Relaxed structures: Pnma SrCaSi(001) on Fd-3m Si(100)

3 cells of SrCaSi(001) on 8 of Si(100), with [100] along [011]; the film is strained by +4.3% and −4.8% in the plane and +0.3% along its normal. The learned potential PET-MAD placed the film on the substrate, for up to three pairs of terminations. DFT then relaxed up to 6 Å on each side of the interface, with the rest of the substrate held and the rest of the film rigid, and the same atoms of each slab alone.

The interface (30 Ca, 16 H, 166 Si and 30 Sr atoms), relaxed in r2SCAN+rVV10:
242
Lattice="7.6806 0 0 0 15.3612 0 0 0 60.48" pbc="T T F"
H 1.923 1.659 7.247
H 5.763 1.659 7.247
H 1.923 5.5 7.247
H 5.763 5.5 7.247
H 1.923 9.34 7.247
H 5.763 9.34 7.247
H 1.923 13.18 7.247
H 5.763 13.18 7.247
H 1.915 3.691 8.397
H 5.755 3.691 8.397
H 1.915 7.531 8.397
H 5.755 7.531 8.397
H 1.915 11.371 8.397
H 5.755 11.371 8.397
H 1.915 15.211 8.397
H 5.755 15.211 8.397
Si 1.92 2.223 8.621
Si 5.76 2.223 8.621
Si 1.92 6.063 8.621
Si 5.76 6.063 8.621
Si 1.92 9.904 8.621
Si 5.76 9.904 8.621
Si 1.92 13.744 8.621
Si 5.76 13.744 8.621
Si 3.839 1.895 9.912
Si 7.679 1.895 9.912
Si 3.839 5.736 9.912
Si 7.679 5.736 9.912
Si 3.839 9.576 9.912
Si 7.679 9.576 9.912
Si 3.839 13.416 9.912
Si 7.679 13.416 9.912
Si 0 3.818 11.269
Si 3.841 3.818 11.269
Si 0 7.658 11.269
Si 3.841 7.658 11.269
Si 0 11.498 11.269
Si 3.841 11.498 11.269
Si 0 15.339 11.269
Si 3.841 15.339 11.269
Si 1.92 0.002 12.625
Si 5.76 0.002 12.625
Si 1.92 3.842 12.625
Si 5.76 3.842 12.625
Si 1.92 7.683 12.625
Si 5.76 7.683 12.625
Si 1.92 11.523 12.625
Si 5.76 11.523 12.625
Si 1.92 1.92 13.979
Si 5.76 1.92 13.979
Si 1.92 5.76 13.979
Si 5.76 5.76 13.979
Si 1.92 9.601 13.979
Si 5.76 9.601 13.979
Si 1.92 13.441 13.979
Si 5.76 13.441 13.979
Si 0 1.92 15.337
Si 3.84 1.92 15.337
Si 0 5.76 15.337
Si 3.84 5.76 15.337
Si 0 9.601 15.337
Si 3.84 9.601 15.337
Si 0 13.441 15.337
Si 3.84 13.441 15.337
Si 0 0 16.695
Si 3.84 0 16.695
Si 0 3.84 16.695
Si 3.84 3.84 16.695
Si 0 7.681 16.695
Si 3.84 7.681 16.695
Si 0 11.521 16.695
Si 3.84 11.521 16.695
Si 1.92 0 18.053
Si 5.76 0 18.053
Si 1.92 3.84 18.053
Si 5.76 3.84 18.053
Si 1.92 7.681 18.053
Si 5.76 7.681 18.053
Si 1.92 11.521 18.053
Si 5.76 11.521 18.053
Si 1.92 1.92 19.41
Si 5.76 1.92 19.41
Si 1.92 5.76 19.41
Si 5.76 5.76 19.41
Si 1.92 9.601 19.41
Si 5.76 9.601 19.41
Si 1.92 13.441 19.41
Si 5.76 13.441 19.41
Si 0 1.92 20.768
Si 3.84 1.92 20.768
Si 0 5.76 20.768
Si 3.84 5.76 20.768
Si 0 9.601 20.768
Si 3.84 9.601 20.768
Si 0 13.441 20.768
Si 3.84 13.441 20.768
Si 0 0 22.126
Si 3.84 0 22.126
Si 0 3.84 22.126
Si 3.84 3.84 22.126
Si 0 7.681 22.126
Si 3.84 7.681 22.126
Si 0 11.521 22.126
Si 3.84 11.521 22.126
Si 1.92 0 23.484
Si 5.76 0 23.484
Si 1.92 3.84 23.484
Si 5.76 3.84 23.484
Si 1.92 7.681 23.484
Si 5.76 7.681 23.484
Si 1.92 11.521 23.484
Si 5.76 11.521 23.484
Si 1.92 1.92 24.841
Si 5.76 1.92 24.841
Si 1.92 5.76 24.841
Si 5.76 5.76 24.841
Si 1.92 9.601 24.841
Si 5.76 9.601 24.841
Si 1.92 13.441 24.841
Si 5.76 13.441 24.841
Si 3.833 1.889 26.108
Si 3.833 5.744 26.105
Si 3.818 9.575 26.167
Si 3.817 13.415 26.168
Si 0.01 1.901 26.26
Si 0.01 5.746 26.261
Si 0.027 9.583 26.299
Si 0.029 13.417 26.297
Si 3.86 3.816 27.351
Si 3.794 0.004 27.452
Si 3.795 7.617 27.452
Si 3.819 11.489 27.502
Si 7.661 3.82 27.644
Si 0.039 7.635 27.707
Si 0.105 11.495 27.735
Si 0.051 15.358 27.698
Si 2.052 3.793 28.795
Si 5.634 15.348 28.842
Si 5.614 3.807 28.854
Si 5.622 7.619 28.862
Si 5.691 11.487 28.869
Si 2.083 0.004 29.072
Si 2.078 7.587 29.064
Si 2.137 11.475 29.156
Si 5.11 1.9 30.164
Si 5.078 5.694 30.189
Si 5.277 9.541 30.168
Si 5.295 13.43 30.166
Si 2.714 2.084 30.274
Si 2.703 5.493 30.281
Si 2.77 9.437 30.444
Si 2.773 13.488 30.44
Sr 7.586 0.646 31.443
Sr 7.619 6.744 31.432
Sr 7.612 11.394 31.624
Si 1.945 3.732 32.043
Ca 5.234 3.734 32.44
Si 1.966 8.899 32.628
Si 1.958 13.856 32.645
Ca 4.955 8.859 32.901
Ca 4.946 13.848 32.946
Ca 2.836 6.16 33.836
Ca 2.837 1.208 33.866
Ca 2.744 11.356 34.184
Si 5.825 1.137 34.354
Si 5.826 6.23 34.364
Si 5.774 11.351 34.432
Sr 0.186 3.684 35.018
Sr 0.216 8.762 35.122
Sr 0.217 13.951 35.128
Sr 4.153 3.674 36.281
Sr 4.1 8.737 36.348
Sr 4.093 13.944 36.366
Si 2 1.104 37.061
Si 2 6.224 37.061
Si 2 11.345 37.061
Ca 6.677 1.114 37.27
Ca 6.677 6.234 37.27
Ca 6.677 11.355 37.27
Ca 1.339 3.663 38.682
Ca 1.339 8.783 38.682
Ca 1.339 13.904 38.682
Si 6.015 3.677 38.893
Si 6.015 8.797 38.893
Si 6.015 13.918 38.893
Sr 3.878 1.101 39.643
Sr 3.878 6.222 39.643
Sr 3.878 11.342 39.643
Sr 0.041 1.093 40.875
Sr 0.041 6.214 40.875
Sr 0.041 11.334 40.875
Si 2.178 3.669 41.623
Si 2.178 8.79 41.623
Si 2.178 13.91 41.623
Ca 5.182 3.663 41.834
Ca 5.182 8.784 41.834
Ca 5.182 13.904 41.834
Ca 2.836 1.114 43.25
Ca 2.836 6.234 43.25
Ca 2.836 11.355 43.25
Si 5.841 1.102 43.459
Si 5.841 6.222 43.459
Si 5.841 11.343 43.459
Sr 0.294 3.675 44.209
Sr 0.294 8.795 44.209
Sr 0.294 13.915 44.209
Sr 4.137 3.678 45.438
Sr 4.137 8.798 45.438
Sr 4.137 13.919 45.438
Si 2 1.104 46.19
Si 2 6.224 46.19
Si 2 11.345 46.19
Ca 6.677 1.114 46.399
Ca 6.677 6.234 46.399
Ca 6.677 11.355 46.399
Ca 1.339 3.663 47.811
Ca 1.339 8.783 47.811
Ca 1.339 13.904 47.811
Si 6.015 3.677 48.022
Si 6.015 8.797 48.022
Si 6.015 13.918 48.022
Sr 3.926 1.109 48.767
Sr 3.926 6.229 48.767
Sr 3.926 11.349 48.767
Sr 0.105 1.099 49.991
Sr 0.105 6.219 49.991
Sr 0.105 11.34 49.991
Si 2.13 3.663 50.83
Si 2.13 8.783 50.83
Si 2.13 13.903 50.83
Ca 5.119 3.665 50.96
Ca 5.119 8.785 50.96
Ca 5.119 13.905 50.96
Ca 3.029 1.101 52.408
Si 5.932 1.107 52.426
Ca 3.029 6.221 52.408
Si 5.932 6.227 52.426
Ca 3.029 11.342 52.408
Si 5.932 11.348 52.426
Sr 7.597 3.666 53.268
Sr 7.597 8.786 53.268
Sr 7.597 13.907 53.268

The strained slab of Pnma SrCaSi(001) alone (30 Ca, 30 Si and 30 Sr atoms), relaxed in r2SCAN+rVV10:
90
Lattice="7.6806 0 0 0 15.3612 0 0 0 34.56" pbc="T T F"
Sr 0.319 0.838 6.547
Sr 0.318 5.959 6.548
Sr 0.318 11.08 6.548
Si 1.954 3.398 7.407
Ca 4.877 3.397 7.409
Si 1.954 8.519 7.407
Ca 4.877 8.521 7.409
Si 1.954 13.639 7.408
Ca 4.876 13.641 7.408
Ca 2.771 0.837 8.874
Ca 2.773 5.958 8.872
Ca 2.771 11.078 8.873
Si 5.766 0.84 8.972
Si 5.766 5.96 8.972
Si 5.765 11.081 8.973
Sr 0.102 3.401 9.839
Sr 0.102 8.519 9.839
Sr 0.101 13.64 9.839
Sr 3.96 3.395 11.056
Sr 3.959 8.515 11.056
Sr 3.96 13.635 11.055
Si 1.87 0.83 11.802
Si 1.87 5.95 11.802
Si 1.87 11.07 11.802
Ca 6.548 0.84 12.011
Ca 6.548 5.96 12.011
Ca 6.548 11.08 12.011
Ca 1.21 3.389 13.423
Ca 1.21 8.509 13.423
Ca 1.21 13.629 13.423
Si 5.886 3.402 13.634
Si 5.886 8.523 13.634
Si 5.886 13.643 13.634
Sr 3.748 0.827 14.384
Sr 3.748 5.947 14.384
Sr 3.748 11.068 14.384
Sr 7.592 0.819 15.615
Sr 7.592 5.939 15.615
Sr 7.592 11.06 15.615
Si 2.049 3.395 16.363
Si 2.049 8.515 16.363
Si 2.049 13.636 16.363
Ca 5.053 3.389 16.575
Ca 5.053 8.509 16.575
Ca 5.053 13.629 16.575
Ca 2.707 0.839 17.99
Ca 2.707 5.96 17.99
Ca 2.707 11.08 17.99
Si 5.712 0.828 18.199
Si 5.712 5.948 18.199
Si 5.712 11.068 18.199
Sr 0.165 3.4 18.95
Sr 0.165 8.521 18.95
Sr 0.165 13.641 18.95
Sr 4.007 3.403 20.179
Sr 4.007 8.524 20.179
Sr 4.007 13.644 20.179
Si 1.87 0.83 20.93
Si 1.87 5.95 20.93
Si 1.87 11.07 20.93
Ca 6.548 0.84 21.14
Ca 6.548 5.96 21.14
Ca 6.548 11.08 21.14
Ca 1.21 3.389 22.552
Ca 1.21 8.509 22.552
Ca 1.21 13.629 22.552
Si 5.886 3.402 22.762
Si 5.886 8.523 22.762
Si 5.886 13.643 22.762
Sr 3.796 0.834 23.507
Sr 3.796 5.955 23.507
Sr 3.796 11.075 23.507
Sr 7.656 0.825 24.732
Sr 7.656 5.945 24.732
Sr 7.656 11.065 24.732
Si 2 3.388 25.571
Si 2 8.508 25.571
Si 2 13.629 25.571
Ca 4.99 3.39 25.701
Ca 4.99 8.511 25.701
Ca 4.99 13.631 25.701
Ca 2.899 0.826 27.149
Ca 2.899 5.947 27.149
Ca 2.899 11.067 27.149
Si 5.803 0.833 27.167
Si 5.803 5.953 27.167
Si 5.803 11.073 27.167
Sr 7.467 3.391 28.009
Sr 7.467 8.512 28.009
Sr 7.467 13.632 28.009
